Relaxed point defects in Zn2InAgTe4 (I-4)

Each is one defect in a periodic cell, named by the atoms that it adds and removes. Nearby atoms may have rearranged, and its site needn't be the most stable one. Unless it was free, the lattice is the bulk crystal's, which may come from another functional.

Zn in place of one Ag atom (Ag11In12Te48Zn25, charge +1), relaxed in r2SCAN+rVV10:
96
Lattice="-9.3998 -9.3998 -6.2352 9.3998 -9.3998 -6.2352 6.2665 -6.2665 12.4704" pbc="T T T"
Te 1.464 -17.259 -10.881
Zn 0.007 -15.665 -9.374
Te -1.593 -17.115 -7.845
Te 1.591 -14.228 -7.834
Zn 3.135 -15.628 -6.216
In 0.041 -12.528 -6.242
In 6.28 -12.519 -6.25
Zn -3.12 -9.394 -6.226
Te 7.959 -10.936 -4.653
Te 4.548 -20.347 -4.645
Te 1.623 -17.167 -4.601
Te -1.624 -14.173 -4.6
Te 4.596 -14.112 -4.647
Te -4.539 -10.979 -4.645
Te 1.688 -10.927 -4.649
Te 4.579 -7.851 -4.644
Te -1.692 -7.838 -4.638
Zn 3.109 -12.549 -3.162
Zn 3.117 -18.793 -3.08
Zn 0.007 -15.666 -3.121
Ag 6.281 -15.664 -3.123
Zn -3.125 -12.553 -3.087
Zn 9.406 -12.511 -3.12
Ag -6.239 -9.414 -3.128
Ag -0.003 -9.382 -3.111
Ag 6.243 -9.43 -3.113
Zn -3.147 -6.259 -3.109
Zn 3.154 -6.241 -3.127
Te 1.546 -20.263 -1.589
Te 4.735 -17.356 -1.6
Te -1.491 -17.285 -1.635
Te -4.743 -13.972 -1.594
Te 1.495 -14.043 -1.637
Te 7.825 -13.969 -1.596
Te -1.552 -11.078 -1.591
Te 4.678 -11.129 -1.594
Te 10.99 -11.06 -1.577
Te -4.743 -7.702 -1.568
Te 1.556 -7.686 -1.601
Te -1.547 -4.82 -1.596
Te 4.743 -4.824 -1.56
Zn 0.041 -18.796 -0.005
Zn 6.291 -18.797 0.001
In 3.14 -15.71 0
In 9.4 -15.669 -0.009
In -3.139 -15.619 0.003
Zn 6.251 -12.559 -0.015
Zn -0.039 -12.538 -0.007
Zn 12.521 -12.519 0.011
In -3.137 -9.382 0.006
In 3.12 -9.4 -0.022
In 9.356 -9.409 -0.007
Zn 0.007 -6.255 -0.004
Zn 6.271 -6.312 0.008
In 3.135 -3.134 0.008
Te 4.83 -20.342 1.577
Te 1.446 -17.257 1.605
Te 7.713 -17.246 1.591
Te -1.444 -14.072 1.606
Te 4.795 -14.089 1.58
Te 11.092 -14.084 1.58
Te 1.445 -11.007 1.561
Te 7.698 -11.006 1.587
Te -1.433 -7.809 1.582
Te 4.807 -7.819 1.588
Te 1.443 -4.707 1.595
Ag 3.14 -18.815 3.124
Ag 9.407 -18.797 3.109
Zn 0.011 -15.664 3.138
Zn 6.251 -15.681 3.116
Zn 12.554 -15.653 3.103
Ag -3.152 -12.507 3.113
Ag 3.148 -12.508 3.132
Ag 9.397 -12.548 3.114
Zn 0.004 -9.408 3.102
Zn 6.287 -9.38 3.087
Ag 3.116 -6.269 3.113
Te -1.578 -17.112 4.649
Te 10.96 -17.104 4.63
Te 7.837 -14.229 4.638
Te 14.131 -14.216 4.641
Te -1.579 -10.843 4.638
Te 4.722 -10.81 4.644
Te 1.582 -7.966 4.639
Te 4.678 -17.133 4.667
Te 1.605 -14.215 4.65
Zn -3.122 -15.659 6.233
Zn 9.414 -15.657 6.218
In 0.004 -12.528 6.232
In 6.273 -12.533 6.237
In 12.545 -12.545 6.241
Zn 3.139 -9.395 6.226
Te 1.695 -10.94 7.816
Te 7.968 -10.92 7.802
Te 4.602 -7.85 7.802
Ag 6.274 -9.397 9.351

One Ag vacancy (Ag11In12Te48Zn24, charge -1), relaxed in r2SCAN+rVV10:
95
Lattice="-9.3998 -9.3998 -6.2352 9.3998 -9.3998 -6.2352 6.2665 -6.2665 12.4704" pbc="T T T"
Te 1.437 -17.255 -10.878
Zn -0.014 -15.679 -9.328
Te -1.597 -17.124 -7.807
Te 1.572 -14.22 -7.811
In 0.043 -18.745 -6.175
Zn 3.055 -15.719 -6.174
Zn -3.064 -15.601 -6.178
In -0.05 -12.583 -6.178
In -6.263 -12.523 -6.241
In 6.246 -12.542 -6.219
Zn -3.135 -9.405 -6.24
Zn 3.117 -9.41 -6.239
Zn 9.389 -9.403 -6.237
Te 1.685 -10.96 -4.65
Te 4.574 -7.852 -4.656
Te 4.552 -20.359 -4.634
Te 4.548 -14.116 -4.639
Te -4.562 -10.963 -4.643
Te 7.944 -10.945 -4.642
Te -1.697 -7.849 -4.638
Te 1.531 -17.07 -4.506
Te -1.54 -14.255 -4.506
Zn 3.082 -18.714 -3.178
Zn -3.091 -12.606 -3.181
Ag 6.254 -15.665 -3.119
Zn 3.053 -12.587 -3.059
Zn 9.407 -12.516 -3.108
Ag -6.259 -9.404 -3.116
Ag 0.002 -9.405 -3.106
Ag 6.248 -9.403 -3.096
Zn -3.157 -6.278 -3.096
Zn 3.152 -6.243 -3.126
Te -1.406 -17.199 -1.734
Te 1.405 -14.128 -1.729
Te 1.547 -20.216 -1.598
Te 4.701 -17.349 -1.584
Te -4.708 -13.976 -1.585
Te 7.814 -13.972 -1.591
Te -1.554 -11.11 -1.598
Te 4.692 -11.115 -1.591
Te 10.979 -11.067 -1.565
Te -4.745 -7.707 -1.555
Te 1.562 -7.698 -1.594
Te -1.557 -4.819 -1.585
Te 4.741 -4.817 -1.57
Zn -0.065 -18.732 -0.064
In -3.079 -15.71 -0.065
In 3.076 -15.616 -0.056
Zn 0.051 -12.6 -0.069
Zn 6.246 -18.803 -0.009
In 9.396 -15.67 -0.006
Zn -6.253 -12.529 -0.004
Zn 6.272 -12.517 0.012
In -3.135 -9.419 -0.01
In 3.152 -9.394 0.007
Zn 0.007 -6.264 -0.003
Te 4.822 -20.357 1.591
Te 7.705 -17.26 1.584
Te 1.441 -17.247 1.573
Te -1.456 -14.073 1.571
Te 4.807 -14.089 1.57
Te 11.087 -14.081 1.583
Te 1.441 -11.003 1.556
Te 7.711 -10.968 1.589
Te -1.451 -7.813 1.579
Te 4.846 -7.811 1.588
Te 1.447 -4.709 1.593
Ag 3.126 -18.786 3.107
Ag 9.387 -18.806 3.13
Zn 6.246 -15.678 3.112
Zn 12.545 -15.669 3.104
Zn 0.005 -15.649 3.092
Ag -3.141 -12.529 3.105
Ag 3.147 -12.514 3.117
Ag 9.398 -12.527 3.123
Zn -0.003 -9.417 3.091
Ag 3.147 -6.271 3.12
Zn 6.344 -9.339 3.174
Te -1.582 -17.096 4.64
Te 10.954 -17.104 4.64
Te 1.591 -14.212 4.642
Te 7.836 -14.223 4.641
Te 14.113 -14.216 4.645
Te -1.588 -10.844 4.644
Te 4.708 -10.819 4.641
Te 1.577 -7.967 4.636
Te 4.685 -17.127 4.665
In -0.006 -12.537 6.236
In 6.261 -12.525 6.243
In 12.517 -12.515 6.221
Zn 3.139 -9.402 6.231
Te 1.685 -10.947 7.824
Te 7.965 -10.926 7.806
Te 4.595 -7.845 7.797
Ag 6.262 -9.396 9.353

Zn in place of one In atom (Ag12In11Te48Zn25, charge -1), relaxed in r2SCAN+rVV10:
96
Lattice="-9.3998 -9.3998 -6.2352 9.3998 -9.3998 -6.2352 6.2665 -6.2665 12.4704" pbc="T T T"
Te 1.439 -17.247 -10.87
Zn -0.037 -15.699 -9.303
Te 1.589 -14.224 -7.822
Te -1.498 -17.193 -7.746
Zn 3.085 -21.88 -6.274
Zn -3.074 -15.716 -6.266
Zn 3.074 -15.716 -6.194
In -6.256 -12.541 -6.231
In 0.005 -12.544 -6.226
In 6.262 -12.529 -6.213
Zn -3.138 -9.403 -6.233
Zn 9.39 -9.4 -6.222
Te 1.597 -17.303 -4.735
Te 4.564 -14.131 -4.656
Te 4.574 -20.385 -4.648
Te -1.689 -14.121 -4.638
Te 7.948 -10.955 -4.639
Te -4.585 -10.937 -4.64
Te 1.7 -10.943 -4.648
Te 4.591 -7.852 -4.642
Te -1.692 -7.846 -4.645
Zn 3.098 -18.754 -3.177
Ag 0.036 -15.701 -3.151
Ag 6.261 -15.659 -3.109
Zn -3.14 -12.54 -3.121
Zn 3.147 -12.537 -3.115
Zn 9.439 -12.49 -3.067
Ag -6.299 -9.428 -3.081
Ag 0.004 -9.396 -3.114
Ag 6.293 -9.364 -3.082
Zn -3.145 -6.272 -3.104
Zn 3.147 -6.26 -3.119
Te 1.56 -20.24 -1.603
Te 4.708 -17.363 -1.6
Te -4.732 -13.961 -1.581
Te 1.544 -13.986 -1.598
Te 7.81 -13.977 -1.596
Te -1.551 -11.089 -1.59
Te 4.725 -11.089 -1.593
Te -4.733 -7.706 -1.586
Te 1.554 -7.701 -1.584
Te -1.552 -4.821 -1.58
Te 4.735 -4.835 -1.574
Te 10.903 -11.002 -1.509
In 3.126 -21.914 -0.007
Zn 0.005 -18.799 -0.017
Zn 6.251 -18.807 -0.007
In 3.148 -15.656 -0.008
In 9.396 -15.648 -0.004
Zn 0 -12.541 -0.009
Zn 6.319 -12.484 0.027
In -3.148 -9.397 -0.003
In 3.155 -9.398 0
Zn 9.397 -9.404 -0.008
Zn 0.012 -6.252 0.012
Te 7.795 -10.901 1.504
Te 4.828 -20.361 1.592
Te 7.708 -17.253 1.579
Te 1.447 -17.245 1.584
Te -1.452 -14.086 1.577
Te 4.841 -14.067 1.575
Te 11.09 -14.072 1.583
Te 1.442 -10.986 1.584
Te -1.448 -7.81 1.585
Te 4.825 -7.808 1.589
Te 1.441 -4.698 1.606
Ag 3.135 -18.802 3.119
Ag 9.393 -18.801 3.125
Zn -0.005 -15.665 3.114
Zn 6.274 -15.657 3.114
Zn 12.53 -15.656 3.103
Ag -3.144 -12.531 3.11
Ag 3.136 -12.536 3.12
Ag 9.372 -12.496 3.084
Zn -0.003 -9.4 3.115
Zn 6.31 -9.434 3.063
Ag 3.14 -6.266 3.116
Te 10.954 -17.108 4.643
Te 7.868 -14.212 4.64
Te 14.114 -14.221 4.649
Te -1.587 -10.847 4.644
Te 4.694 -10.835 4.634
Te 1.581 -7.954 4.647
Te 7.848 -7.951 4.639
Te -1.586 -17.109 4.654
Te 4.689 -17.107 4.65
Te 1.578 -14.22 4.651
Zn 9.413 -15.658 6.233
In -0.021 -12.541 6.249
In 6.267 -12.531 6.225
Zn 3.133 -9.407 6.226
In 6.262 -6.268 6.206
Te 1.686 -10.949 7.82
Te 7.958 -10.943 7.821
Te 4.575 -7.848 7.812
Ag 6.259 -9.395 9.356

One Zn vacancy (Ag12In12Te48Zn23, charge -2), relaxed in r2SCAN+rVV10:
95
Lattice="-9.3998 -9.3998 -6.2352 9.3998 -9.3998 -6.2352 6.2665 -6.2665 12.4704" pbc="T T T"
Te 1.305 -17.335 -11.013
Zn 0.086 -15.712 -9.428
Te -1.583 -17.103 -7.86
Te 1.58 -14.226 -7.83
Zn 3.13 -15.666 -6.242
In 0.007 -12.535 -6.238
Zn -3.178 -9.399 -6.228
Zn 3.172 -9.395 -6.223
In 6.318 -12.463 -6.141
Te 8.088 -10.862 -4.779
Te 1.672 -17.22 -4.661
Te -1.7 -14.122 -4.655
Te 4.569 -14.122 -4.655
Te -4.622 -10.955 -4.653
Te 4.578 -20.402 -4.635
Te 1.687 -10.946 -4.643
Te -1.704 -7.85 -4.641
Te 4.606 -7.839 -4.646
Zn 9.301 -12.488 -3.187
Ag 6.346 -9.477 -3.203
Ag -6.353 -9.314 -3.196
Zn 3.113 -18.81 -3.126
Ag -0.011 -15.666 -3.118
Ag 6.256 -15.672 -3.124
Zn 3.128 -12.55 -3.114
Zn -3.166 -12.527 -3.145
Ag -0.015 -9.407 -3.106
Zn 3.151 -6.269 -3.133
Zn -3.129 -6.236 -3.097
Te 1.537 -20.243 -1.58
Te 4.71 -17.366 -1.592
Te -4.724 -13.982 -1.586
Te 1.537 -13.978 -1.573
Te 7.802 -13.976 -1.592
Te -1.568 -11.104 -1.582
Te 4.725 -11.081 -1.613
Te 10.971 -11.091 -1.628
Te -4.737 -7.717 -1.607
Te 1.542 -7.701 -1.593
Te -1.561 -4.794 -1.573
Te 4.711 -4.827 -1.579
In 3.194 -21.986 -0.088
In 3.059 -3.079 -0.096
Zn 6.262 -18.831 -0.003
In 3.124 -15.687 0.002
In 9.386 -15.654 0.005
Zn -0.035 -12.55 0.028
Zn 6.246 -12.541 -0.007
Zn 12.51 -12.508 -0.023
In -3.155 -9.395 0.004
In 3.125 -9.408 -0.017
In 9.39 -9.403 -0.042
Zn 6.267 -6.29 -0.024
Zn -0.003 -6.239 0.001
Te 4.812 -20.364 1.578
Te 1.434 -17.255 1.594
Te 7.704 -17.261 1.587
Te -1.448 -14.085 1.631
Te 4.809 -14.088 1.594
Te 11.082 -14.069 1.579
Te 1.437 -10.986 1.591
Te 7.699 -10.981 1.575
Te -1.442 -7.818 1.583
Te 4.813 -7.821 1.587
Te 1.445 -4.7 1.583
Ag 3.137 -18.818 3.111
Ag 9.415 -18.788 3.138
Zn 6.265 -15.678 3.128
Ag 3.117 -12.539 3.146
Ag 9.388 -12.527 3.117
Zn -0.024 -9.419 3.141
Zn 6.259 -9.403 3.121
Ag 3.113 -6.258 3.103
Zn -0.049 -15.755 3.188
Zn 12.562 -15.563 3.182
Ag -3.223 -12.608 3.203
Te 1.573 -7.954 4.649
Te 4.667 -17.11 4.66
Te 10.962 -17.109 4.659
Te 1.559 -14.213 4.658
Te 7.849 -14.226 4.66
Te -1.585 -10.876 4.654
Te 4.674 -10.836 4.661
Te 7.833 -7.945 4.659
Te -1.675 -16.977 4.773
Te 14.189 -14.352 4.775
Zn 9.389 -9.406 6.237
In -0.058 -12.593 6.335
In 6.266 -12.531 6.253
Zn 3.136 -9.366 6.264
In 6.252 -6.257 6.28
Te 1.689 -10.94 7.82
Te 7.935 -10.929 7.846
Te 4.563 -7.837 7.867
Ag 6.33 -9.323 9.44
